Relaxed structures from a DFT study of H2O adsorbed on fluorinated monoclinic ZrO2(-111), with 18.0 F per nm²

They can include metastable forms and reference structures, such as a clean host or a free molecule. Learned potentials proposed many of the starting structures, and made any amorphous part.

A slab (F48H2O49Zr36), relaxed in r2SCAN+rVV10 with the first 48 atoms held:
135
Lattice="11.9703 0 0 -4.9808 11.1149 0 0 0 28" pbc="T T F"
F 9.416 1.998 5.005
F 3.769 5.708 5.004
F -1.879 9.416 5
F 6.556 1.361 5.582
F 0.907 5.067 5.582
F 7.224 8.771 5.582
F 2.499 2.95 5.812
F 8.819 6.657 5.812
F 3.168 10.36 5.813
F -0.054 2.424 5.918
F 6.268 6.127 5.92
F 0.618 9.832 5.919
F 1.662 0.015 6.116
F 7.983 3.722 6.116
F 2.332 7.427 6.116
F 10.669 0.321 6.457
F 5.018 4.027 6.457
F -0.633 7.733 6.457
Zr 9.733 2.516 6.792
Zr 4.082 6.221 6.792
Zr -1.568 9.925 6.79
O 4.276 0.652 6.855
O -1.375 4.358 6.854
O 4.945 8.062 6.856
Zr 6.382 0.217 7.083
Zr 0.731 3.923 7.081
Zr 7.05 7.628 7.082
Zr 3.832 2.529 7.253
Zr -1.818 6.235 7.253
Zr 4.502 9.94 7.253
F 8.421 0.907 7.529
F 2.77 4.612 7.528
F -2.88 8.319 7.529
Zr 0.495 0.382 7.725
Zr 6.815 4.087 7.724
Zr 1.165 7.793 7.724
F 1.828 2.098 7.913
F 8.149 5.802 7.914
F 2.499 9.507 7.915
O 5.924 2.207 7.965
O 0.273 5.912 7.965
O 6.593 9.617 7.966
O -0.662 2.122 8.224
O 5.658 5.827 8.225
O 0.008 9.533 8.225
O 8.57 3.279 8.473
O 2.92 6.984 8.473
O -2.73 10.69 8.473
O 3.852 2.96 9.202
O -1.797 6.674 9.193
O 4.521 10.374 9.213
O 6.669 0.25 9.543
O 1.008 3.944 9.513
O 7.321 7.657 9.52
O 0.221 0.291 9.844
O 6.549 3.989 9.841
O 0.894 7.702 9.84
Zr 5.544 2.028 10.147
Zr -0.087 5.723 10.122
Zr 6.217 9.439 10.159
O 4.246 0.464 10.302
Zr -0.279 2.366 10.333
O -1.405 4.17 10.294
Zr 6.035 6.068 10.325
O 4.921 7.869 10.328
Zr 0.394 9.785 10.342
Zr 8.616 3.547 10.524
O 4.068 5.439 10.539
Zr 2.953 7.236 10.539
Zr -2.692 10.949 10.544
O 9.72 1.739 10.567
O -1.567 9.148 10.575
Zr -2.874 7.59 10.738
Zr 8.45 0.159 10.783
Zr 2.789 3.877 10.763
O 1.785 1.905 11.028
O 8.095 5.613 11.028
O 2.458 9.31 11.04
O 7.326 1.962 11.407
O 1.662 5.655 11.368
O -3.969 9.372 11.368
O 4.499 2.944 11.704
O -1.18 6.622 11.67
O 5.139 10.327 11.739
O -0.239 2.673 12.387
O 6.043 6.274 12.399
O 0.454 10.116 12.402
O 3.293 7.426 12.638
O 2.644 0.079 12.67
O 8.943 3.778 12.651
O 2.394 3.702 12.909
O -3.247 7.387 12.881
F 0.814 7.543 12.943
F 0.172 0.12 12.975
O 3.079 11.089 12.965
Zr 1.501 1.832 13.125
Zr 7.813 5.532 13.135
Zr 2.178 9.213 13.133
F 6.485 3.779 13.174
F 6.287 8.643 13.349
F -0.107 5.001 13.355
F 5.564 1.381 13.491
Zr 7.695 1.994 13.634
Zr -1.173 7.065 13.616
Zr 4.434 3.385 13.718
Zr 1.942 5.721 13.769
Zr -3.644 9.379 13.777
Zr 5.223 10.774 13.751
O 9.749 1.57 13.857
O -1.525 8.964 13.918
O 4.016 5.294 14.025
Zr -1.401 3.416 14.107
Zr 4.909 7.095 14.082
Zr -0.721 10.829 14.122
F 4.022 9.156 14.279
F 3.235 1.846 14.438
F -2.36 5.554 14.417
F 0.315 2.158 14.746
F 6.682 5.968 14.761
F 1.06 9.642 14.763
F 8.445 3.408 14.967
F 2.686 7.231 14.954
F 6.726 10.231 15.044
F -2.793 10.791 15.018
F 0.169 6.67 15.057
F 7.342 1.062 15.302
F 1.769 4.556 15.268
F 8.297 8.169 15.263
F 5.418 3.181 15.359
F 4.593 0.192 15.917
F -1.071 3.888 15.903
F 5.206 7.667 15.879
O 4.548 11.038 15.942
H 8.635 0.289 16.093
H 4.703 10.297 16.54

A slab (F48H2O49Zr36), relaxed in r2SCAN+rVV10 with the first 48 atoms held:
135
Lattice="11.9703 0 0 -4.9808 11.1149 0 0 0 28" pbc="T T F"
F 9.416 1.998 5.005
F 3.769 5.708 5.004
F -1.879 9.416 5
F 6.556 1.361 5.582
F 0.907 5.067 5.582
F 7.224 8.771 5.582
F 2.499 2.95 5.812
F 8.819 6.657 5.812
F 3.168 10.36 5.813
F -0.054 2.424 5.918
F 6.268 6.127 5.92
F 0.618 9.832 5.919
F 1.662 0.015 6.116
F 7.983 3.722 6.116
F 2.332 7.427 6.116
F 10.669 0.321 6.457
F 5.018 4.027 6.457
F -0.633 7.733 6.457
Zr 9.733 2.516 6.792
Zr 4.082 6.221 6.792
Zr -1.568 9.925 6.79
O 4.276 0.652 6.855
O -1.375 4.358 6.854
O 4.945 8.062 6.856
Zr 6.382 0.217 7.083
Zr 0.731 3.923 7.081
Zr 7.05 7.628 7.082
Zr 3.832 2.529 7.253
Zr -1.818 6.235 7.253
Zr 4.502 9.94 7.253
F 8.421 0.907 7.529
F 2.77 4.612 7.528
F -2.88 8.319 7.529
Zr 0.495 0.382 7.725
Zr 6.815 4.087 7.724
Zr 1.165 7.793 7.724
F 1.828 2.098 7.913
F 8.149 5.802 7.914
F 2.499 9.507 7.915
O 5.924 2.207 7.965
O 0.273 5.912 7.965
O 6.593 9.617 7.966
O -0.662 2.122 8.224
O 5.658 5.827 8.225
O 0.008 9.533 8.225
O 8.57 3.279 8.473
O 2.92 6.984 8.473
O -2.73 10.69 8.473
O 3.855 2.959 9.197
O -1.799 6.676 9.193
O 4.521 10.377 9.215
O 6.67 0.246 9.539
O 1.003 3.942 9.503
O 7.319 7.661 9.521
O 0.222 0.291 9.844
O 6.547 3.988 9.84
O 0.895 7.702 9.838
Zr 5.558 2.018 10.131
Zr -0.092 5.723 10.12
Zr 6.212 9.442 10.161
O 4.251 0.464 10.305
Zr -0.282 2.364 10.333
O -1.404 4.169 10.296
Zr 6.037 6.071 10.328
O 4.918 7.87 10.326
Zr 0.393 9.779 10.337
Zr 8.612 3.546 10.533
O 4.071 5.435 10.549
Zr 2.953 7.233 10.538
Zr -2.692 10.951 10.543
O 9.724 1.741 10.569
O -1.572 9.15 10.566
Zr 2.773 3.88 10.743
Zr -2.876 7.593 10.739
Zr 8.449 0.168 10.795
O 1.782 1.909 11.03
O 8.095 5.617 11.024
O 2.463 9.307 11.039
O 7.332 1.957 11.4
O 1.66 5.653 11.353
O -3.97 9.378 11.373
O 4.48 2.934 11.68
O -1.175 6.628 11.671
O 5.136 10.334 11.747
O -0.235 2.666 12.393
O 6.055 6.312 12.399
O 0.435 10.063 12.396
O 8.969 3.801 12.649
O 3.295 7.408 12.649
O 2.654 0.088 12.668
O 2.405 3.708 12.896
O -3.239 7.393 12.881
F 0.171 0.13 12.975
F 6.495 3.813 12.977
F 0.833 7.52 12.955
O 3.059 11.095 12.965
Zr 1.512 1.837 13.133
Zr 7.827 5.538 13.135
Zr 2.182 9.214 13.123
F 5.553 1.314 13.378
F -0.094 4.999 13.357
F 6.283 8.657 13.356
Zr 4.482 3.375 13.638
Zr -1.159 7.063 13.618
Zr 7.62 2.008 13.703
Zr 1.958 5.703 13.777
Zr -3.654 9.382 13.781
Zr 5.211 10.79 13.758
O 9.705 1.578 13.883
O -1.537 8.956 13.945
O 4.053 5.255 14.041
Zr -1.408 3.409 14.087
Zr 4.917 7.088 14.08
Zr -0.722 10.812 14.109
F 4.016 9.157 14.279
F 3.282 1.881 14.433
F -2.351 5.565 14.424
F 0.318 2.15 14.746
F 6.672 5.917 14.758
F 1.056 9.617 14.758
F 8.406 3.443 14.958
F 2.737 7.175 14.985
F 6.733 10.25 15.041
F -2.79 10.815 15.008
F 5.771 3.03 15.1
F 0.183 6.664 15.063
F 7.358 0.962 15.313
F 1.773 4.537 15.272
F 8.264 8.172 15.264
F 4.62 0.222 15.89
F -1.095 3.868 15.892
F 5.258 7.688 15.862
O 4.583 11.013 15.971
H 8.653 0.206 16.137
H 4.783 10.263 16.544

A slab (F48H2O49Zr36), relaxed in r2SCAN+rVV10 with the first 48 atoms held:
135
Lattice="11.9703 0 0 -4.9808 11.1149 0 0 0 28" pbc="T T F"
F 9.416 1.998 5.005
F 3.769 5.708 5.004
F -1.879 9.416 5
F 6.556 1.361 5.582
F 0.907 5.067 5.582
F 7.224 8.771 5.582
F 2.499 2.95 5.812
F 8.819 6.657 5.812
F 3.168 10.36 5.813
F -0.054 2.424 5.918
F 6.268 6.127 5.92
F 0.618 9.832 5.919
F 1.662 0.015 6.116
F 7.983 3.722 6.116
F 2.332 7.427 6.116
F 10.669 0.321 6.457
F 5.018 4.027 6.457
F -0.633 7.733 6.457
Zr 9.733 2.516 6.792
Zr 4.082 6.221 6.792
Zr -1.568 9.925 6.79
O 4.276 0.652 6.855
O -1.375 4.358 6.854
O 4.945 8.062 6.856
Zr 6.382 0.217 7.083
Zr 0.731 3.923 7.081
Zr 7.05 7.628 7.082
Zr 3.832 2.529 7.253
Zr -1.818 6.235 7.253
Zr 4.502 9.94 7.253
F 8.421 0.907 7.529
F 2.77 4.612 7.528
F -2.88 8.319 7.529
Zr 0.495 0.382 7.725
Zr 6.815 4.087 7.724
Zr 1.165 7.793 7.724
F 1.828 2.098 7.913
F 8.149 5.802 7.914
F 2.499 9.507 7.915
O 5.924 2.207 7.965
O 0.273 5.912 7.965
O 6.593 9.617 7.966
O -0.662 2.122 8.224
O 5.658 5.827 8.225
O 0.008 9.533 8.225
O 8.57 3.279 8.473
O 2.92 6.984 8.473
O -2.73 10.69 8.473
O 3.851 2.964 9.213
O -1.798 6.666 9.202
O 4.523 10.379 9.193
O 6.651 0.247 9.519
O 1.018 3.955 9.543
O 7.328 7.65 9.513
O 0.225 0.292 9.841
O 6.541 3.996 9.844
O 0.899 7.695 9.84
Zr -0.107 5.733 10.147
Zr 6.233 9.428 10.123
Zr 5.548 2.029 10.159
O 4.252 0.46 10.327
Zr -0.276 2.375 10.342
O -1.404 4.17 10.301
Zr 6.041 6.071 10.333
O 4.915 7.875 10.293
Zr 0.384 9.774 10.325
Zr 8.608 3.54 10.545
Zr 2.965 7.252 10.524
O -1.583 9.144 10.539
Zr -2.698 10.941 10.539
O 9.733 1.739 10.575
O 4.069 5.444 10.567
Zr 8.427 0.18 10.738
Zr 2.799 3.864 10.782
Zr -2.862 7.583 10.763
O 1.788 1.901 11.041
O 8.104 5.611 11.028
O 2.444 9.319 11.028
O 7.331 1.963 11.368
O 1.676 5.667 11.406
O -3.989 9.361 11.368
O 4.47 2.917 11.739
O -1.151 6.65 11.702
O 5.139 10.327 11.671
O -0.216 2.705 12.402
O 6.081 6.378 12.387
O 0.393 9.98 12.399
O 2.624 0.017 12.638
O 3.293 7.484 12.65
O 8.964 3.786 12.668
F 0.144 0.133 12.943
O -3.257 7.408 12.909
O 3.073 11.093 12.882
O 2.408 3.68 12.964
F 6.491 3.826 12.976
Zr 1.508 1.804 13.134
Zr 7.82 5.538 13.125
Zr 2.162 9.237 13.135
F 0.834 7.485 13.171
F 5.617 1.234 13.349
F 6.212 8.707 13.356
F -0.088 5.087 13.488
Zr 2.044 5.7 13.632
Zr 5.146 10.771 13.617
Zr -1.216 7.091 13.717
Zr 7.655 1.969 13.779
Zr 4.552 3.365 13.751
Zr -3.71 9.427 13.769
O 9.774 1.556 13.92
O 4.097 5.277 13.855
O -1.635 9 14.026
Zr -1.392 3.42 14.121
Zr 4.919 7.122 14.107
Zr -0.742 10.801 14.081
F 3.352 1.748 14.282
F -2.415 5.552 14.438
F 3.96 9.259 14.417
F 6.634 5.864 14.746
F 0.392 2.234 14.764
F 1.031 9.672 14.761
F 6.054 2.822 15.044
F 8.505 3.385 15.016
F 2.793 7.115 14.965
F -2.968 10.939 14.952
F 6.487 10.375 15.058
F 7.623 0.76 15.264
F 1.686 4.771 15.301
F 8.088 8.262 15.268
F -0.231 6.887 15.356
F 4.535 0.256 15.879
O 3.877 3.638 15.943
F -1.061 3.896 15.917
F 5.246 7.591 15.904
H 2.982 4.001 16.091
H 4.031 2.899 16.544

A slab (F48H2O49Zr36), relaxed in r2SCAN+rVV10 with the first 48 atoms held:
135
Lattice="11.9703 0 0 -4.9808 11.1149 0 0 0 28" pbc="T T F"
F 9.416 1.998 5.005
F 3.769 5.708 5.004
F -1.879 9.416 5
F 6.556 1.361 5.582
F 0.907 5.067 5.582
F 7.224 8.771 5.582
F 2.499 2.95 5.812
F 8.819 6.657 5.812
F 3.168 10.36 5.813
F -0.054 2.424 5.918
F 6.268 6.127 5.92
F 0.618 9.832 5.919
F 1.662 0.015 6.116
F 7.983 3.722 6.116
F 2.332 7.427 6.116
F 10.669 0.321 6.457
F 5.018 4.027 6.457
F -0.633 7.733 6.457
Zr 9.733 2.516 6.792
Zr 4.082 6.221 6.792
Zr -1.568 9.925 6.79
O 4.276 0.652 6.855
O -1.375 4.358 6.854
O 4.945 8.062 6.856
Zr 6.382 0.217 7.083
Zr 0.731 3.923 7.081
Zr 7.05 7.628 7.082
Zr 3.832 2.529 7.253
Zr -1.818 6.235 7.253
Zr 4.502 9.94 7.253
F 8.421 0.907 7.529
F 2.77 4.612 7.528
F -2.88 8.319 7.529
Zr 0.495 0.382 7.725
Zr 6.815 4.087 7.724
Zr 1.165 7.793 7.724
F 1.828 2.098 7.913
F 8.149 5.802 7.914
F 2.499 9.507 7.915
O 5.924 2.207 7.965
O 0.273 5.912 7.965
O 6.593 9.617 7.966
O -0.662 2.122 8.224
O 5.658 5.827 8.225
O 0.008 9.533 8.225
O 8.57 3.279 8.473
O 2.92 6.984 8.473
O -2.73 10.69 8.473
O 3.852 2.96 9.202
O -1.797 6.675 9.193
O 4.521 10.374 9.213
O 6.669 0.25 9.543
O 1.008 3.945 9.513
O 7.321 7.657 9.519
O 0.221 0.291 9.844
O 6.549 3.99 9.841
O 0.894 7.702 9.84
Zr 5.544 2.028 10.147
Zr -0.087 5.723 10.122
Zr 6.217 9.439 10.159
O 4.247 0.465 10.302
Zr -0.279 2.367 10.333
O -1.405 4.17 10.293
Zr 6.035 6.069 10.324
O 4.921 7.869 10.327
Zr 0.394 9.785 10.342
Zr 8.616 3.547 10.523
O 4.068 5.439 10.54
Zr 2.953 7.236 10.539
Zr -2.692 10.949 10.545
O 9.72 1.739 10.567
O -1.567 9.149 10.575
Zr -2.874 7.59 10.738
Zr 8.45 0.159 10.782
Zr 2.789 3.878 10.763
O 1.785 1.906 11.028
O 8.095 5.614 11.028
O 2.457 9.31 11.041
O 7.326 1.962 11.407
O 1.662 5.656 11.368
O -3.969 9.372 11.368
O 4.499 2.944 11.703
O -1.181 6.622 11.671
O 5.139 10.326 11.739
O -0.238 2.674 12.387
O 6.043 6.274 12.399
O 0.453 10.115 12.402
O 3.294 7.426 12.638
O 2.645 0.08 12.669
O 8.943 3.778 12.651
O 2.394 3.703 12.909
O -3.247 7.388 12.882
F 0.814 7.543 12.943
F 0.171 0.121 12.974
O 3.078 11.089 12.965
Zr 1.501 1.833 13.125
Zr 7.813 5.532 13.135
Zr 2.178 9.214 13.133
F 6.485 3.779 13.173
F 6.287 8.644 13.348
F -0.107 5.002 13.355
F 5.564 1.381 13.49
Zr 7.695 1.994 13.633
Zr -1.174 7.065 13.616
Zr 4.435 3.385 13.717
Zr 1.941 5.721 13.769
Zr -3.645 9.378 13.778
Zr 5.223 10.774 13.75
O 9.749 1.571 13.854
O -1.526 8.965 13.92
O 4.016 5.294 14.026
Zr -1.401 3.417 14.107
Zr 4.909 7.095 14.081
Zr -0.722 10.829 14.121
F 4.021 9.158 14.281
F 3.236 1.847 14.437
F -2.36 5.554 14.417
F 0.314 2.157 14.746
F 6.682 5.967 14.761
F 1.061 9.643 14.764
F 8.447 3.408 14.967
F 2.684 7.232 14.953
F 6.726 10.232 15.043
F -2.794 10.793 15.017
F 0.168 6.67 15.057
F 7.341 1.064 15.303
F 1.769 4.556 15.268
F 8.293 8.17 15.264
F 5.421 3.181 15.356
F 4.592 0.193 15.916
F -1.07 3.889 15.903
F 5.206 7.666 15.879
O 4.55 11.046 15.943
H 8.634 0.292 16.09
H 4.707 10.307 16.543
